Relaxed structures from a DFT study of P on Nb's site at the coherent twin boundary on (112) in Nb (Im-3m)

They can include metastable forms and reference structures, such as a clean host or a free molecule. Learned potentials proposed many of the starting structures, and made any amorphous part.

A guest at one site (Nb155P), relaxed in r2SCAN with the slip held:
156
Lattice="0 -9.3442 0 8.5832 4.6721 0 0 0 35.1298" pbc="T T T"
Nb 0.509 -7.008 0.677
Nb 3.369 -7.008 0.685
Nb 0.528 -2.336 0.678
Nb 3.381 -2.336 0.677
Nb 6.233 -2.336 0.676
Nb 6.239 2.336 0.678
Nb 2.418 -4.677 2.028
Nb 5.282 -4.681 2.025
Nb 8.145 -4.675 2.018
Nb 2.418 0.005 2.028
Nb 5.282 0.009 2.025
Nb 8.145 0.003 2.018
Nb 7.167 -2.336 3.347
Nb 1.435 -7.008 3.398
Nb 1.472 -2.336 3.378
Nb 4.337 -2.336 3.369
Nb 4.303 2.336 3.382
Nb 7.172 2.336 3.377
Nb 0.478 -4.666 4.723
Nb 3.344 -4.682 4.749
Nb 6.203 -4.674 4.734
Nb 0.478 -0.006 4.723
Nb 3.344 0.01 4.749
Nb 6.203 0.002 4.734
Nb 2.406 -2.336 6.029
Nb 2.33 -7.008 6.117
Nb 5.241 -2.336 6.063
Nb 8.073 -2.336 6.102
Nb 5.195 2.336 6.094
Nb 8.104 2.336 6.053
Nb 1.39 -4.692 7.391
Nb 4.263 -4.677 7.42
Nb 7.122 -4.708 7.376
Nb 1.39 0.02 7.391
Nb 4.263 0.005 7.42
Nb 7.122 0.036 7.376
P 0.523 -7.008 8.631
Nb 0.58 -2.336 8.731
Nb 3.301 -7.008 8.804
Nb 3.395 -2.336 8.764
Nb 6.359 -2.336 8.761
Nb 6.305 2.336 8.767
Nb 2.032 -4.744 10.084
Nb 4.899 -4.668 10.107
Nb 7.763 -4.619 10.067
Nb 7.763 -0.053 10.067
Nb 4.899 -0.004 10.107
Nb 2.032 0.072 10.084
Nb 0.098 -7.008 11.352
Nb 0.042 -2.336 11.454
Nb 2.891 -2.336 11.491
Nb 5.747 -2.336 11.471
Nb 5.806 2.336 11.489
Nb 3.006 -7.008 11.583
Nb 0.975 -4.714 12.784
Nb 3.847 -4.652 12.821
Nb 6.726 -4.642 12.781
Nb 0.975 0.042 12.784
Nb 3.847 -0.02 12.821
Nb 6.726 -0.03 12.781
Nb 1.928 -2.336 14.137
Nb 7.685 2.336 14.129
Nb 1.943 -7.008 14.163
Nb 4.793 -2.336 14.155
Nb 7.663 -2.336 14.164
Nb 4.834 2.336 14.17
Nb 0.034 -4.682 15.49
Nb 2.894 -4.673 15.507
Nb 5.765 -4.661 15.508
Nb 0.034 0.01 15.49
Nb 2.894 0.001 15.507
Nb 5.765 -0.011 15.508
Nb 0.969 -2.336 16.849
Nb 6.704 2.336 16.847
Nb 0.988 -7.008 16.852
Nb 3.86 -7.008 16.871
Nb 3.827 -2.336 16.866
Nb 6.692 -2.336 16.865
Nb 1.92 -4.672 18.205
Nb 4.78 -4.67 18.219
Nb 7.64 -4.67 18.208
Nb 1.92 0 18.205
Nb 4.78 -0.002 18.219
Nb 7.64 -0.002 18.208
Nb 0.003 -7.008 19.556
Nb 2.863 -7.008 19.554
Nb 2.855 -2.336 19.554
Nb 5.723 -2.336 19.558
Nb 5.723 2.336 19.565
Nb 8.576 2.336 19.552
Nb 0.948 -4.672 20.91
Nb 3.81 -4.671 20.917
Nb 6.672 -4.671 20.917
Nb 0.948 0 20.91
Nb 3.81 -0.001 20.917
Nb 6.672 -0.001 20.917
Nb 1.907 -7.008 22.27
Nb 1.903 -2.336 22.266
Nb 4.768 -2.336 22.271
Nb 7.631 -2.336 22.271
Nb 4.766 2.336 22.275
Nb 7.625 2.336 22.271
Nb 0.02 -4.672 23.615
Nb 2.879 -4.67 23.615
Nb 5.742 -4.671 23.619
Nb 0.02 0 23.615
Nb 2.879 -0.002 23.615
Nb 5.742 -0.001 23.619
Nb 0.966 -7.008 24.938
Nb 3.826 -7.008 24.938
Nb 0.965 -2.336 24.936
Nb 3.826 -2.336 24.938
Nb 6.688 -2.336 24.942
Nb 6.688 2.336 24.942
Nb 1.812 -4.672 26.326
Nb 4.674 -4.671 26.327
Nb 7.535 -4.671 26.327
Nb 1.812 0 26.326
Nb 4.674 -0.001 26.327
Nb 7.535 -0.001 26.327
Nb 0.405 -7.008 27.691
Nb 3.268 -7.008 27.69
Nb 0.405 -2.336 27.692
Nb 3.265 -2.336 27.694
Nb 6.126 -2.336 27.695
Nb 6.129 2.336 27.695
Nb 2.431 -4.672 29.073
Nb 5.292 -4.672 29.074
Nb 8.153 -4.671 29.072
Nb 2.431 0 29.073
Nb 5.292 -0.001 29.074
Nb 8.153 -0.001 29.072
Nb 1.492 -7.008 30.397
Nb 1.491 -2.336 30.402
Nb 4.351 -2.336 30.402
Nb 7.213 -2.336 30.4
Nb 4.354 2.336 30.4
Nb 7.214 2.336 30.4
Nb 0.518 -4.673 31.746
Nb 3.379 -4.672 31.748
Nb 6.24 -4.673 31.747
Nb 0.518 0.001 31.746
Nb 3.379 0 31.748
Nb 6.24 0.001 31.747
Nb 2.423 -7.008 33.104
Nb 2.426 -2.336 33.104
Nb 5.283 -2.336 33.104
Nb 8.144 -2.336 33.101
Nb 5.285 2.336 33.103
Nb 8.148 2.336 33.103
Nb 1.469 -4.673 34.457
Nb 4.327 -4.678 34.46
Nb 7.192 -4.676 34.456
Nb 1.469 0.001 34.457
Nb 4.327 0.006 34.46
Nb 7.192 0.004 34.456

A guest at one site (Nb155P), relaxed in r2SCAN with the slip held:
156
Lattice="0 -9.3442 0 8.5832 4.6721 0 0 0 35.1298" pbc="T T T"
Nb 0.475 -7.004 0.664
Nb 3.338 -7.014 0.67
Nb 0.475 -2.341 0.664
Nb 3.338 -2.33 0.67
Nb 6.195 -2.321 0.681
Nb 6.195 2.321 0.681
Nb 2.413 -4.672 2.002
Nb 5.273 -4.672 2
Nb 8.109 -4.672 1.986
Nb 2.404 0 2.037
Nb 5.261 0 2.045
Nb 8.116 0 2.034
Nb 1.453 -6.998 3.355
Nb 1.453 -2.346 3.355
Nb 4.321 -2.333 3.398
Nb 7.177 -2.334 3.399
Nb 4.321 2.333 3.398
Nb 7.177 2.334 3.399
Nb 0.528 -4.672 4.732
Nb 3.413 -4.672 4.684
Nb 6.256 -4.672 4.723
Nb 0.487 0 4.659
Nb 3.307 0 4.791
Nb 6.206 0 4.772
Nb 2.428 -6.986 6.059
Nb 2.428 -2.358 6.059
Nb 5.298 -2.358 6.102
Nb 8.176 -2.351 6.065
Nb 5.298 2.358 6.102
Nb 8.176 2.351 6.065
P 1.495 0 7.111
Nb 1.504 -4.672 7.368
Nb 4.351 -4.672 7.387
Nb 4.27 0 7.395
Nb 7.244 0 7.391
Nb 7.366 -4.672 7.484
Nb 0.662 -7.076 8.716
Nb 0.662 -2.269 8.716
Nb 3.523 -6.959 8.772
Nb 3.523 -2.385 8.772
Nb 6.366 -2.344 8.783
Nb 6.366 2.344 8.783
Nb 1.876 0 9.954
Nb 1.984 -4.672 10.094
Nb 4.864 0 10.067
Nb 7.748 0 10.102
Nb 4.803 -4.672 10.199
Nb 7.561 -4.672 10.28
Nb 2.801 -7.079 11.449
Nb 2.801 -2.265 11.449
Nb 5.677 -2.314 11.506
Nb 8.559 -2.341 11.457
Nb 5.677 2.314 11.506
Nb 8.559 2.341 11.457
Nb 0.935 -4.672 12.797
Nb 3.772 -4.672 12.828
Nb 0.936 0 12.8
Nb 3.794 0 12.782
Nb 6.658 0 12.825
Nb 6.633 -4.672 12.868
Nb 1.919 -7.021 14.142
Nb 1.919 -2.324 14.142
Nb 4.77 -2.313 14.16
Nb 7.647 -2.324 14.169
Nb 4.77 2.313 14.16
Nb 7.647 2.324 14.169
Nb 0.031 -4.672 15.506
Nb 2.893 -4.672 15.479
Nb 5.756 -4.672 15.512
Nb 0.025 0 15.523
Nb 2.875 0 15.503
Nb 5.746 0 15.526
Nb 0.995 -7.006 16.864
Nb 3.854 -7.012 16.854
Nb 0.995 -2.338 16.864
Nb 3.854 -2.332 16.854
Nb 6.72 -2.333 16.873
Nb 6.72 2.333 16.873
Nb 1.952 -4.672 18.197
Nb 4.81 -4.672 18.204
Nb 7.674 -4.672 18.22
Nb 1.947 0 18.215
Nb 4.806 0 18.213
Nb 7.673 0 18.216
Nb 2.903 -7.005 19.549
Nb 2.903 -2.34 19.549
Nb 0.045 -7.005 19.563
Nb 0.045 -2.339 19.563
Nb 5.764 -2.335 19.557
Nb 5.764 2.335 19.557
Nb 1.001 -4.672 20.914
Nb 3.86 -4.672 20.905
Nb 6.722 -4.672 20.911
Nb 1.004 0 20.917
Nb 3.863 0 20.911
Nb 6.723 0 20.916
Nb 1.955 -7.007 22.269
Nb 1.955 -2.337 22.269
Nb 4.815 -2.338 22.266
Nb 7.677 -2.336 22.272
Nb 4.815 2.338 22.266
Nb 7.677 2.336 22.272
Nb 0.066 -4.672 23.617
Nb 2.927 -4.672 23.612
Nb 5.789 -4.672 23.613
Nb 0.067 0 23.616
Nb 2.928 0 23.614
Nb 5.787 0 23.614
Nb 1.006 -7.007 24.944
Nb 3.867 -7.007 24.941
Nb 1.006 -2.337 24.944
Nb 3.867 -2.337 24.941
Nb 6.728 -2.337 24.943
Nb 6.728 2.337 24.943
Nb 1.838 -4.672 26.323
Nb 4.7 -4.672 26.32
Nb 7.56 -4.672 26.322
Nb 1.837 0 26.324
Nb 4.699 0 26.32
Nb 7.56 0 26.322
Nb 0.377 -7.009 27.688
Nb 3.239 -7.008 27.686
Nb 0.377 -2.335 27.688
Nb 3.239 -2.337 27.686
Nb 6.099 -2.337 27.687
Nb 6.099 2.337 27.687
Nb 2.391 -4.672 29.077
Nb 5.251 -4.672 29.08
Nb 8.112 -4.672 29.077
Nb 2.393 0 29.072
Nb 5.254 0 29.073
Nb 8.114 0 29.075
Nb 1.443 -7.008 30.396
Nb 1.443 -2.336 30.396
Nb 4.305 -2.335 30.397
Nb 7.165 -2.335 30.399
Nb 4.305 2.335 30.397
Nb 7.165 2.335 30.399
Nb 0.467 -4.672 31.747
Nb 3.33 -4.672 31.742
Nb 6.19 -4.672 31.744
Nb 0.466 0 31.743
Nb 3.328 0 31.736
Nb 6.186 0 31.743
Nb 2.374 -7.01 33.09
Nb 2.374 -2.334 33.09
Nb 5.232 -2.332 33.101
Nb 8.096 -2.334 33.101
Nb 5.232 2.332 33.101
Nb 8.096 2.334 33.101
Nb 1.426 0 34.449
Nb 1.426 -4.672 34.455
Nb 4.287 -4.672 34.455
Nb 7.145 -4.672 34.462
Nb 4.278 0 34.463
Nb 7.141 0 34.457

A guest at one site (Nb155P), relaxed in r2SCAN with the slip held:
156
Lattice="0 -9.3442 0 8.5832 4.6721 0 0 0 35.1298" pbc="T T T"
Nb 0.504 -7.008 0.665
Nb 3.36 -7.008 0.696
Nb 0.517 -2.336 0.689
Nb 3.375 -2.336 0.687
Nb 6.235 -2.336 0.669
Nb 6.236 2.336 0.663
Nb 2.415 -4.682 2.036
Nb 5.279 -4.675 2.035
Nb 8.156 -4.654 2.029
Nb 2.415 0.01 2.036
Nb 5.279 0.003 2.035
Nb 8.156 -0.018 2.029
Nb 4.332 -2.336 3.344
Nb 1.486 -7.008 3.449
Nb 1.47 -2.336 3.388
Nb 7.196 -2.336 3.377
Nb 4.32 2.336 3.366
Nb 7.166 2.336 3.369
Nb 0.496 -4.673 4.718
Nb 3.339 -4.721 4.728
Nb 6.225 -4.667 4.719
Nb 0.496 0.001 4.718
Nb 3.339 0.049 4.728
Nb 6.225 -0.005 4.719
Nb 5.186 -2.336 6.02
Nb 5.214 2.336 6.036
Nb 2.368 -2.336 6.052
Nb 8.149 -2.336 6.05
Nb 8.136 2.336 6.059
P 2.422 -7.008 6.183
Nb 1.427 -4.688 7.348
Nb 1.427 0.016 7.348
Nb 4.242 -4.71 7.355
Nb 7.136 -4.675 7.354
Nb 4.242 0.038 7.355
Nb 7.136 0.003 7.354
Nb 0.595 -7.008 8.693
Nb 3.428 -2.336 8.726
Nb 6.295 -2.336 8.709
Nb 6.299 2.336 8.737
Nb 3.476 -7.008 8.75
Nb 0.554 -2.336 8.778
Nb 2.015 -4.674 10.098
Nb 4.884 -4.67 10.086
Nb 7.754 -4.653 10.086
Nb 2.015 0.002 10.098
Nb 4.884 -0.002 10.086
Nb 7.754 -0.019 10.086
Nb 0.003 -7.008 11.486
Nb 2.873 -7.008 11.49
Nb 2.861 -2.336 11.474
Nb 5.73 -2.336 11.476
Nb 5.722 2.336 11.486
Nb 8.579 2.336 11.491
Nb 0.949 -4.676 12.809
Nb 3.817 -4.67 12.803
Nb 6.674 -4.664 12.806
Nb 0.949 0.003 12.809
Nb 3.817 -0.002 12.803
Nb 6.674 -0.008 12.806
Nb 1.941 -7.008 14.149
Nb 1.928 -2.336 14.147
Nb 4.789 -2.336 14.144
Nb 7.652 -2.336 14.148
Nb 4.799 2.336 14.149
Nb 7.65 2.336 14.148
Nb 0.028 -4.676 15.508
Nb 2.89 -4.673 15.507
Nb 5.75 -4.669 15.506
Nb 0.028 0.004 15.508
Nb 2.89 0.001 15.507
Nb 5.75 -0.003 15.506
Nb 0.987 -7.008 16.865
Nb 3.846 -7.008 16.865
Nb 0.983 -2.336 16.861
Nb 3.842 -2.336 16.861
Nb 6.705 -2.336 16.865
Nb 6.706 2.336 16.862
Nb 1.931 -4.672 18.211
Nb 4.793 -4.671 18.21
Nb 7.654 -4.672 18.21
Nb 1.931 0 18.211
Nb 4.793 -0.001 18.21
Nb 7.654 0 18.21
Nb 0.019 -7.008 19.559
Nb 2.88 -7.008 19.56
Nb 0.017 -2.336 19.558
Nb 2.877 -2.336 19.56
Nb 5.74 -2.336 19.559
Nb 5.739 2.336 19.558
Nb 0.974 -4.672 20.916
Nb 3.835 -4.672 20.916
Nb 6.695 -4.672 20.915
Nb 0.974 0 20.916
Nb 3.835 0 20.916
Nb 6.695 0 20.915
Nb 1.93 -7.008 22.272
Nb 1.929 -2.336 22.271
Nb 4.791 -2.336 22.27
Nb 7.653 -2.336 22.27
Nb 4.79 2.336 22.273
Nb 7.65 2.336 22.271
Nb 0.041 -4.672 23.617
Nb 2.902 -4.671 23.619
Nb 5.764 -4.672 23.618
Nb 0.041 0 23.617
Nb 2.902 -0.001 23.619
Nb 5.764 -0.001 23.618
Nb 0.983 -7.008 24.944
Nb 3.845 -7.008 24.945
Nb 0.984 -2.336 24.944
Nb 3.846 -2.336 24.946
Nb 6.706 -2.336 24.943
Nb 6.707 2.336 24.944
Nb 1.826 -4.672 26.326
Nb 4.688 -4.671 26.329
Nb 7.548 -4.672 26.327
Nb 1.826 0 26.326
Nb 4.688 -0.001 26.329
Nb 7.548 0 26.327
Nb 0.395 -7.008 27.693
Nb 3.255 -7.008 27.69
Nb 0.397 -2.336 27.692
Nb 3.257 -2.336 27.697
Nb 6.118 -2.336 27.696
Nb 6.116 2.336 27.692
Nb 2.416 -4.672 29.078
Nb 5.277 -4.673 29.079
Nb 8.139 -4.674 29.075
Nb 2.416 0 29.078
Nb 5.277 0.001 29.079
Nb 8.139 0.002 29.075
Nb 1.473 -7.008 30.4
Nb 1.475 -2.336 30.405
Nb 4.335 -2.336 30.407
Nb 7.197 -2.336 30.401
Nb 4.332 2.336 30.404
Nb 7.196 2.336 30.401
Nb 0.504 -4.671 31.747
Nb 6.223 -4.676 31.747
Nb 0.504 -0.001 31.747
Nb 6.223 0.004 31.747
Nb 3.361 -4.673 31.752
Nb 3.361 0.001 31.752
Nb 2.407 -7.008 33.112
Nb 2.417 -2.336 33.112
Nb 5.27 -2.336 33.103
Nb 8.126 -2.336 33.105
Nb 5.271 2.336 33.107
Nb 8.136 2.336 33.105
Nb 1.456 -4.674 34.465
Nb 4.316 -4.676 34.467
Nb 7.182 -4.675 34.459
Nb 1.456 0.002 34.465
Nb 4.316 0.004 34.467
Nb 7.182 0.003 34.459

A guest at one site (Nb155P), relaxed in r2SCAN with the slip held:
156
Lattice="0 -9.3442 0 8.5832 4.6721 0 0 0 35.1298" pbc="T T T"
Nb 0.518 -7.015 0.674
Nb 3.356 -7.034 0.676
Nb 0.518 -2.329 0.674
Nb 3.356 -2.31 0.676
Nb 6.238 -2.345 0.681
Nb 6.238 2.345 0.681
Nb 2.413 -4.672 1.998
Nb 5.238 -4.672 1.988
Nb 8.178 -4.672 2.005
P 2.458 0 2.001
Nb 5.255 0 2.005
Nb 8.178 0 2.024
Nb 1.456 -7.044 3.328
Nb 1.456 -2.3 3.328
Nb 4.285 -2.309 3.332
Nb 7.164 -2.333 3.341
Nb 4.285 2.309 3.332
Nb 7.164 2.333 3.341
Nb 0.476 -4.672 4.713
Nb 3.332 -4.672 4.669
Nb 6.218 -4.672 4.68
Nb 0.494 0 4.679
Nb 3.324 0 4.663
Nb 6.205 0 4.693
Nb 2.373 -7.015 6.022
Nb 2.373 -2.33 6.022
Nb 5.222 -2.327 6.016
Nb 8.099 -2.339 6.021
Nb 5.222 2.327 6.016
Nb 8.099 2.339 6.021
Nb 4.279 -4.672 7.338
Nb 1.429 0 7.339
Nb 1.419 -4.672 7.352
Nb 7.137 -4.672 7.356
Nb 4.288 0 7.372
Nb 7.139 0 7.364
Nb 0.586 -7.011 8.734
Nb 3.445 -7.007 8.734
Nb 0.586 -2.333 8.734
Nb 3.445 -2.337 8.734
Nb 6.304 -2.341 8.733
Nb 6.304 2.341 8.733
Nb 2.018 -4.672 10.098
Nb 4.884 -4.672 10.095
Nb 7.749 -4.672 10.1
Nb 2.031 0 10.098
Nb 4.898 0 10.102
Nb 7.752 0 10.101
Nb 0.009 -7.011 11.486
Nb 2.87 -7.007 11.485
Nb 0.009 -2.333 11.486
Nb 2.87 -2.337 11.485
Nb 5.732 -2.342 11.488
Nb 5.732 2.342 11.488
Nb 0.949 -4.672 12.81
Nb 3.811 -4.672 12.808
Nb 6.675 -4.672 12.81
Nb 0.958 0 12.809
Nb 3.818 0 12.812
Nb 6.674 0 12.811
Nb 1.929 -7.008 14.157
Nb 1.929 -2.336 14.157
Nb 4.789 -2.337 14.157
Nb 7.65 -2.338 14.157
Nb 4.789 2.337 14.157
Nb 7.65 2.338 14.157
Nb 0.025 -4.672 15.514
Nb 2.885 -4.672 15.513
Nb 5.748 -4.672 15.514
Nb 0.027 0 15.513
Nb 2.888 0 15.513
Nb 5.748 0 15.514
Nb 0.981 -7.009 16.869
Nb 3.843 -7.008 16.869
Nb 0.981 -2.336 16.869
Nb 3.843 -2.336 16.869
Nb 6.704 -2.336 16.87
Nb 6.704 2.336 16.87
Nb 1.93 -4.672 18.218
Nb 4.791 -4.672 18.218
Nb 7.652 -4.672 18.219
Nb 1.929 0 18.219
Nb 4.79 0 18.219
Nb 7.651 0 18.218
Nb 0.016 -7.008 19.567
Nb 2.877 -7.008 19.567
Nb 0.016 -2.336 19.567
Nb 2.877 -2.336 19.567
Nb 5.738 -2.336 19.567
Nb 5.738 2.336 19.567
Nb 0.973 -4.672 20.923
Nb 3.833 -4.672 20.923
Nb 6.694 -4.672 20.923
Nb 0.971 0 20.924
Nb 3.833 0 20.924
Nb 6.695 0 20.923
Nb 1.929 -7.008 22.28
Nb 1.929 -2.336 22.28
Nb 4.79 -2.335 22.281
Nb 7.651 -2.336 22.28
Nb 4.79 2.335 22.281
Nb 7.651 2.336 22.28
Nb 0.044 -4.672 23.627
Nb 2.906 -4.672 23.629
Nb 5.764 -4.672 23.628
Nb 0.04 0 23.627
Nb 2.901 0 23.625
Nb 5.765 0 23.627
Nb 0.985 -7.008 24.952
Nb 3.846 -7.01 24.953
Nb 0.985 -2.337 24.952
Nb 3.846 -2.334 24.953
Nb 6.707 -2.336 24.953
Nb 6.707 2.336 24.953
Nb 1.828 -4.672 26.339
Nb 4.688 -4.672 26.34
Nb 7.549 -4.672 26.338
Nb 1.825 0 26.332
Nb 4.688 0 26.337
Nb 7.549 0 26.335
Nb 0.399 -7.005 27.701
Nb 3.26 -7.011 27.704
Nb 0.399 -2.339 27.701
Nb 3.26 -2.333 27.704
Nb 6.12 -2.332 27.704
Nb 6.12 2.332 27.704
Nb 2.427 -4.672 29.087
Nb 5.284 -4.672 29.084
Nb 8.14 -4.672 29.088
Nb 2.421 0 29.088
Nb 5.284 0 29.094
Nb 8.148 0 29.087
Nb 1.48 -7.01 30.411
Nb 1.48 -2.334 30.411
Nb 4.34 -2.331 30.417
Nb 7.204 -2.331 30.414
Nb 4.34 2.331 30.417
Nb 7.204 2.331 30.414
Nb 6.236 -4.672 31.75
Nb 0.499 0 31.741
Nb 0.512 -4.672 31.766
Nb 3.376 -4.672 31.758
Nb 3.359 0 31.779
Nb 6.231 0 31.756
Nb 2.411 -7.012 33.115
Nb 2.411 -2.332 33.115
Nb 5.272 -2.331 33.129
Nb 8.146 -2.348 33.123
Nb 5.272 2.331 33.129
Nb 8.146 2.348 33.123
Nb 4.335 -4.672 34.432
Nb 1.471 -4.672 34.474
Nb 7.191 -4.672 34.462
Nb 1.476 0 34.501
Nb 4.3 0 34.491
Nb 7.159 0 34.472

A guest at one site (Nb155P), relaxed in r2SCAN with the slip held:
156
Lattice="0 -9.3442 0 8.5832 4.6721 0 0 0 35.1298" pbc="T T T"
Nb 3.321 -2.336 0.642
P 0.498 -7.008 0.657
Nb 3.327 -7.008 0.659
Nb 0.498 -2.336 0.657
Nb 6.253 -2.336 0.655
Nb 6.258 2.336 0.672
Nb 2.387 -4.685 1.981
Nb 5.258 -4.68 1.984
Nb 8.139 -4.644 1.98
Nb 2.387 0.013 1.981
Nb 5.258 0.008 1.984
Nb 8.139 -0.028 1.98
Nb 1.431 -7.008 3.297
Nb 1.437 -2.336 3.325
Nb 4.328 -2.336 3.327
Nb 7.191 -2.336 3.308
Nb 4.302 2.336 3.339
Nb 7.159 2.336 3.364
Nb 0.495 -4.677 4.681
Nb 3.343 -4.683 4.674
Nb 6.218 -4.671 4.671
Nb 0.495 0.005 4.681
Nb 3.343 0.011 4.674
Nb 6.218 -0.001 4.671
Nb 2.38 -7.008 6.046
Nb 2.375 -2.336 6.023
Nb 5.234 -2.336 6.03
Nb 8.102 -2.336 6.012
Nb 5.234 2.336 6.036
Nb 8.097 2.336 6.031
Nb 7.16 -4.671 7.35
Nb 7.16 -0.001 7.35
Nb 1.437 -4.674 7.356
Nb 4.296 -4.669 7.353
Nb 1.437 0.002 7.356
Nb 4.296 -0.003 7.353
Nb 0.593 -7.008 8.735
Nb 3.458 -7.008 8.734
Nb 0.594 -2.336 8.736
Nb 3.454 -2.336 8.735
Nb 6.315 -2.336 8.729
Nb 6.318 2.336 8.739
Nb 2.029 -4.672 10.105
Nb 4.892 -4.67 10.103
Nb 7.751 -4.67 10.103
Nb 2.029 0 10.105
Nb 4.892 -0.002 10.103
Nb 7.751 -0.002 10.103
Nb 0.012 -7.008 11.488
Nb 2.873 -7.008 11.489
Nb 0.008 -2.336 11.486
Nb 2.872 -2.336 11.487
Nb 5.733 -2.336 11.488
Nb 5.732 2.336 11.489
Nb 0.954 -4.672 12.813
Nb 3.815 -4.671 12.815
Nb 6.675 -4.671 12.813
Nb 0.954 0 12.813
Nb 3.815 -0.001 12.815
Nb 6.675 -0.001 12.813
Nb 1.929 -7.008 14.161
Nb 1.929 -2.336 14.16
Nb 4.789 -2.336 14.161
Nb 7.651 -2.336 14.161
Nb 4.79 2.336 14.161
Nb 7.651 2.336 14.159
Nb 0.025 -4.672 15.517
Nb 2.886 -4.672 15.517
Nb 5.746 -4.672 15.516
Nb 0.025 0 15.517
Nb 2.886 0 15.517
Nb 5.746 0 15.516
Nb 0.981 -7.008 16.874
Nb 3.843 -7.008 16.874
Nb 0.981 -2.336 16.872
Nb 3.842 -2.336 16.873
Nb 6.703 -2.336 16.873
Nb 6.704 2.336 16.873
Nb 1.928 -4.672 18.222
Nb 4.79 -4.672 18.222
Nb 7.651 -4.672 18.222
Nb 1.928 0 18.222
Nb 4.79 0 18.222
Nb 7.651 0 18.222
Nb 0.015 -7.008 19.57
Nb 2.876 -7.008 19.571
Nb 0.015 -2.336 19.571
Nb 2.876 -2.336 19.571
Nb 5.736 -2.336 19.57
Nb 5.737 2.336 19.57
Nb 0.971 -4.672 20.927
Nb 3.833 -4.672 20.927
Nb 6.693 -4.672 20.927
Nb 0.971 0 20.927
Nb 3.833 0 20.927
Nb 6.693 0 20.927
Nb 1.928 -7.008 22.283
Nb 1.928 -2.336 22.284
Nb 4.789 -2.336 22.283
Nb 7.65 -2.336 22.283
Nb 4.79 2.336 22.283
Nb 7.65 2.336 22.284
Nb 0.042 -4.672 23.63
Nb 2.904 -4.673 23.63
Nb 5.764 -4.673 23.629
Nb 0.042 0 23.63
Nb 2.904 0.001 23.63
Nb 5.764 0.001 23.629
Nb 0.984 -7.008 24.956
Nb 3.847 -7.008 24.956
Nb 0.988 -2.336 24.958
Nb 3.848 -2.336 24.955
Nb 6.706 -2.336 24.955
Nb 6.707 2.336 24.956
Nb 1.829 -4.674 26.34
Nb 4.687 -4.674 26.34
Nb 7.551 -4.672 26.339
Nb 1.829 0.002 26.34
Nb 4.687 0.002 26.34
Nb 7.551 0 26.339
Nb 0.403 -7.008 27.708
Nb 3.264 -7.008 27.715
Nb 0.402 -2.336 27.707
Nb 3.261 -2.336 27.705
Nb 6.121 -2.336 27.709
Nb 6.125 2.336 27.709
Nb 2.419 -4.674 29.094
Nb 5.283 -4.675 29.091
Nb 8.142 -4.67 29.088
Nb 2.419 0.001 29.094
Nb 5.283 0.003 29.091
Nb 8.142 -0.002 29.088
Nb 1.477 -7.008 30.432
Nb 1.482 -2.336 30.413
Nb 4.345 -2.336 30.408
Nb 7.199 -2.336 30.398
Nb 4.345 2.336 30.414
Nb 7.204 2.336 30.421
Nb 0.501 -4.677 31.763
Nb 3.361 -4.673 31.773
Nb 6.236 -4.661 31.77
Nb 0.501 0.005 31.763
Nb 3.361 0.001 31.773
Nb 6.236 -0.011 31.77
Nb 2.388 -7.008 33.136
Nb 2.42 -2.336 33.079
Nb 5.277 -2.336 33.105
Nb 8.148 -2.336 33.146
Nb 5.251 2.336 33.116
Nb 8.142 2.336 33.119
Nb 1.44 -4.7 34.464
Nb 4.321 -4.664 34.46
Nb 7.192 -4.659 34.463
Nb 1.44 0.028 34.464
Nb 4.321 -0.008 34.46
Nb 7.192 -0.013 34.463
